Relaxed crystal structures

Ba2SrTeO6 (R-3), relaxed in r2SCAN+rVV10:
{"group": "R-3", "cell": {"a": 6.09, "c": 14.68}, "sites": [["Te", "3a", 0, 0, 0], ["Sr", "3b", 0, 0, 0.5], ["Ba", "6c", 0, 0, 0.2486], ["O", "18f", 0.1946, 0.2941, 0.0757]]}

SrZrO3 (Pm-3m), relaxed in r2SCAN+rVV10:
{"group": "Pm-3m", "cell": {"a": 4.137}, "sites": [["Zr", "1a", 0, 0, 0], ["Sr", "1b", 0.5, 0.5, 0.5], ["O", "3d", 0.5, 0, 0]]}

RaSrZr2O6 (P4/mmm), relaxed in r2SCAN+rVV10:
{"group": "P4/mmm", "cell": {"a": 4.184, "c": 8.368}, "sites": [["Sr", "1c", 0.5, 0.5, 0], ["Ra", "1d", 0.5, 0.5, 0.5], ["Zr", "2g", 0, 0, 0.2445], ["O", "1a", 0, 0, 0], ["O", "1b", 0, 0, 0.5], ["O", "4i", 0, 0.5, 0.2393]]}

SrThO3 (Pm-3m), relaxed in r2SCAN+rVV10:
{"group": "Pm-3m", "cell": {"a": 4.532}, "sites": [["Th", "1a", 0, 0, 0], ["Sr", "1b", 0.5, 0.5, 0.5], ["O", "3d", 0.5, 0, 0]]}

RaSrThSnO6 (R3), relaxed in r2SCAN+rVV10:
{"group": "R3", "cell": {"a": 6.11, "c": 14.762}, "sites": [["Sn", "3a", 0, 0, 0], ["Th", "3a", 0, 0, 0.5011], ["Sr", "3a", 0, 0, 0.2361], ["Ra", "3a", 0, 0, 0.7508], ["O", "9b", 0.2011, 0.3092, 0.0849], ["O", "9b", -0.2327, -0.3135, -0.0788]]}

Sr2AlNbO6 (Fm-3m), relaxed in r2SCAN+rVV10:
{"group": "Fm-3m", "cell": {"a": 7.767}, "sites": [["Nb", "4a", 0, 0, 0], ["Al", "4b", 0.5, 0.5, 0.5], ["Sr", "8c", 0.25, 0.25, 0.25], ["O", "24e", 0.2547, 0, 0]]}

SrSnO3 (R-3), relaxed in r2SCAN+rVV10:
{"group": "R-3", "cell": {"a": 5.598, "c": 16.103}, "sites": [["Sr", "6c", 0, 0, 0.3664], ["Sn", "6c", 0, 0, 0.1577], ["O", "18f", 0.3188, 0.0547, 0.2399]]}

Sr2ZnWO6 (Fm-3m), relaxed in r2SCAN+rVV10:
{"group": "Fm-3m", "cell": {"a": 7.918}, "sites": [["W", "4a", 0, 0, 0], ["Zn", "4b", 0.5, 0.5, 0.5], ["Sr", "8c", 0.25, 0.25, 0.25], ["O", "24e", 0.2411, 0, 0]]}

Sr2MgWO6 (Fm-3m), relaxed in r2SCAN+rVV10:
{"group": "Fm-3m", "cell": {"a": 7.886}, "sites": [["W", "4a", 0, 0, 0], ["Mg", "4b", 0.5, 0.5, 0.5], ["Sr", "8c", 0.25, 0.25, 0.25], ["O", "24e", 0.2423, 0, 0]]}

Sr2GaNbO6 (Fm-3m), relaxed in r2SCAN:
{"group": "Fm-3m", "cell": {"a": 7.893}, "sites": [["Nb", "4a", 0, 0, 0], ["Ga", "4b", 0.5, 0.5, 0.5], ["Sr", "8c", 0.25, 0.25, 0.25], ["O", "24e", 0.2503, 0, 0]]}

Sr2MgMoO6 (Fm-3m), relaxed in r2SCAN:
{"group": "Fm-3m", "cell": {"a": 7.897}, "sites": [["Mo", "4a", 0, 0, 0], ["Mg", "4b", 0.5, 0.5, 0.5], ["Sr", "8c", 0.25, 0.25, 0.25], ["O", "24e", 0.2418, 0, 0]]}

Ba2SrWO6 (Fm-3m), relaxed in r2SCAN:
{"group": "Fm-3m", "cell": {"a": 8.611}, "sites": [["W", "4a", 0, 0, 0], ["Sr", "4b", 0.5, 0.5, 0.5], ["Ba", "8c", 0.25, 0.25, 0.25], ["O", "24e", 0.2231, 0, 0]]}

NaSrAlWO6 (F-43m), relaxed in r2SCAN+rVV10:
{"group": "F-43m", "cell": {"a": 7.614}, "sites": [["Na", "4a", 0, 0, 0], ["Sr", "4b", 0.5, 0.5, 0.5], ["Al", "4c", 0.25, 0.25, 0.25], ["W", "4d", 0.75, 0.75, 0.75], ["O", "24g", 0.499, 0.25, 0.25]]}
